Relaxed point defects in Ni3Ge2 (P-6m2)

Each is one defect in a periodic cell, named by the atoms that it adds and removes. Nearby atoms may have rearranged, and its site needn't be the most stable one. Unless it was free, the lattice is the bulk crystal's, which may come from another functional.

One interstitial C atom (CGe24Ni36), relaxed in r2SCAN with the lattice free:
61
Lattice="-3.864 -6.8446 5.0008 -7.7352 0.0561 -4.9296 3.8673 -6.7381 -4.8522" pbc="T T T"
Ni -3.926 -6.858 -8.498
Ge -1.923 -6.302 -7.145
Ni -5.801 -3.445 -6.198
Ni -5.81 -10.239 -6.083
Ni 0.118 -6.842 -6.066
Ni -4 -6.716 -6.073
Ge -5.838 -7.76 -4.975
Ni -3.895 -8.97 -4.902
Ge -3.853 -4.467 -4.941
Ge 0.018 -4.511 -4.9
Ni -1.924 -5.643 -4.831
Ni 1.977 -5.633 -4.833
Ni -5.812 -5.529 -4.727
Ge -1.929 -7.906 -4.609
Ni -5.807 -12.182 -4.333
Ni -1.976 -3.339 -3.679
Ni -5.799 -3.217 -3.673
Ni -1.975 -10.166 -3.585
Ni -5.883 -9.693 -3.56
Ni 0.009 -6.753 -3.585
Ni -7.755 -6.746 -3.598
Ni -3.85 -6.743 -3.575
C -5.797 -11.251 -2.72
Ge -7.736 -2.279 -2.465
Ge 0.004 -9.019 -2.405
Ge -7.907 -8.89 -2.428
Ge -3.793 -8.942 -2.388
Ge -5.805 -5.635 -2.378
Ge -1.937 -5.605 -2.4
Ge 1.937 -5.632 -2.417
Ge -3.85 -2.314 -2.449
Ni -5.766 -10.263 -1.214
Ni -1.993 -10.237 -1.18
Ni -3.884 -6.792 -1.166
Ni -7.917 -6.677 -1.16
Ni 0.015 -6.689 -1.187
Ni -5.777 -3.414 -1.247
Ni -1.949 -3.412 -1.247
Ge -7.724 -4.482 -0.175
Ge -0.024 -11.262 -0.098
Ni -7.757 -9.057 -0.072
Ni 0.045 -2.246 -0.139
Ni -0.041 -9 -0.049
Ge -3.909 -4.55 0.027
Ge -0.015 -4.488 0.024
Ni -3.866 -2.307 0.045
Ge -1.917 -1.161 0.016
Ni -3.884 -9.087 0.062
Ge -5.81 -7.947 0.104
Ge -1.977 -7.887 0.1
Ge -9.662 -7.803 0.078
Ni -5.854 -5.695 0.065
Ni -1.953 -5.636 0.057
Ni -1.929 -10.152 1.316
Ni -3.912 -6.817 1.34
Ni -1.879 -3.356 1.272
Ni -7.682 -6.973 1.35
Ge -3.871 -9.082 2.506
Ge -5.821 -5.711 2.519
Ge -1.954 -5.657 2.471
Ni -3.71 -6.726 3.769
